Relaxed structures: R-3m LiRhO2(10-14) on R-3m CuRhO2(01-12)

1 cell of LiRhO2(10-14) on 1 of CuRhO2(01-12), with [1-210] along [2-1-10]; the film is strained by +2.3% and +1.2% in the plane and −1.5% along its normal. The learned potential PET-MAD placed the film on the substrate, for up to three pairs of terminations. DFT then relaxed up to 6 Å on each side of the interface, with the rest of the substrate held and the rest of the film rigid, and the same atoms of each slab alone.

The interface (9 Cu, 9 Li, 36 O and 18 Rh atoms), relaxed in r2SCAN+rVV10:
72
Lattice="3.0719 0 0 0 5.9614 0 0 0 53.76" pbc="T T F"
O 3.068 1.341 7.057
Rh 1.532 2.519 7.529
Cu 3.068 5.627 7.717
O 3.068 3.828 8.05
O 1.537 2.162 9.492
Cu 1.539 0.379 9.954
Rh 3.071 3.388 10.046
O 1.535 4.618 10.591
O 0 2.958 12.053
Cu 0 1.212 12.598
Rh 1.536 4.193 12.598
O 0 5.429 13.141
O 1.536 3.749 14.593
Cu 1.536 2.004 15.137
Rh 0 4.985 15.137
O 1.536 0.259 15.681
O 0 4.541 17.133
Cu 0 2.796 17.677
Rh 1.536 5.776 17.677
O 0 1.05 18.221
O 1.536 5.332 19.673
Rh 0 0.606 20.217
Cu 1.536 3.587 20.217
O 1.536 1.841 20.761
O 0 0.163 22.213
Rh 1.536 1.398 22.757
Cu 0 4.378 22.757
O 0 2.633 23.301
O 1.536 0.965 24.752
Rh 0 2.203 25.297
Cu 1.536 5.188 25.32
O 1.536 3.426 25.831
O 0 1.797 27.306
Cu 0.001 0.011 27.545
Rh 1.536 3.044 27.831
O 0 4.285 28.186
O 1.537 2.915 29.962
Rh 0.001 4.354 30.178
Li 3.064 1.509 30.295
O 1.538 5.711 30.29
O 0.002 1.355 32.304
Li 1.514 3.038 32.34
O 0.001 4.523 32.256
Rh 1.537 5.926 32.292
O 1.538 0.207 34.35
Rh 0.002 1.588 34.351
O 1.538 2.972 34.372
Li 3.063 4.59 34.361
Li 1.538 0.214 36.416
O 0.001 1.807 36.392
Rh 1.536 3.195 36.414
O 0.001 4.585 36.434
O 1.537 0.239 38.502
Li 0.002 1.83 38.484
O 1.536 3.423 38.461
Rh 0.001 4.811 38.482
O 0.001 5.039 40.529
Rh 1.536 0.465 40.55
O 0.001 1.855 40.57
Li 1.538 3.446 40.552
O 1.541 0.684 42.601
Rh 0.004 2.077 42.607
O 1.541 3.465 42.59
Li 3.056 5.027 42.555
O 0.005 2.32 44.641
Li 1.52 0.731 44.694
Rh 1.54 3.697 44.673
O 0.007 5.069 44.759
O 1.534 0.676 46.674
Li 0.01 2.114 46.681
O 1.535 3.877 46.701
Rh 3.07 5.289 46.734

The strained slab of R-3m LiRhO2(10-14) alone (9 Li, 18 O and 9 Rh atoms), relaxed in r2SCAN+rVV10:
36
Lattice="3.0719 0 0 0 5.9614 0 0 0 30.24" pbc="T T F"
Rh 0.004 4.298 6.85
Li 3.05 1.519 6.923
O 1.539 2.969 6.896
O 1.541 5.721 6.891
O 0.004 4.554 8.813
Li 1.518 2.922 8.895
Rh 1.54 5.918 8.906
O 0.004 1.326 8.958
O 1.539 0.195 10.988
Rh 0.002 1.578 10.99
O 1.538 2.969 11.004
Li 3.065 4.605 11.034
O 0.002 1.807 13.032
Li 1.539 0.214 13.055
Rh 1.538 3.194 13.053
O 0.002 4.584 13.073
O 1.538 0.238 15.141
Li 0.003 1.829 15.123
O 1.538 3.423 15.1
Rh 0.002 4.81 15.121
Rh 1.538 0.464 17.189
O 0.002 1.854 17.209
Li 1.539 3.445 17.191
O 0.002 5.038 17.168
O 1.543 0.683 19.24
Rh 0.005 2.077 19.246
O 1.543 3.465 19.229
Li 3.057 5.027 19.194
Li 1.521 0.73 21.333
O 0.007 2.319 21.28
Rh 1.541 3.697 21.312
O 0.008 5.068 21.398
O 1.536 0.675 23.313
Li 0.011 2.113 23.32
O 1.536 3.877 23.34
Rh 3.071 5.288 23.373
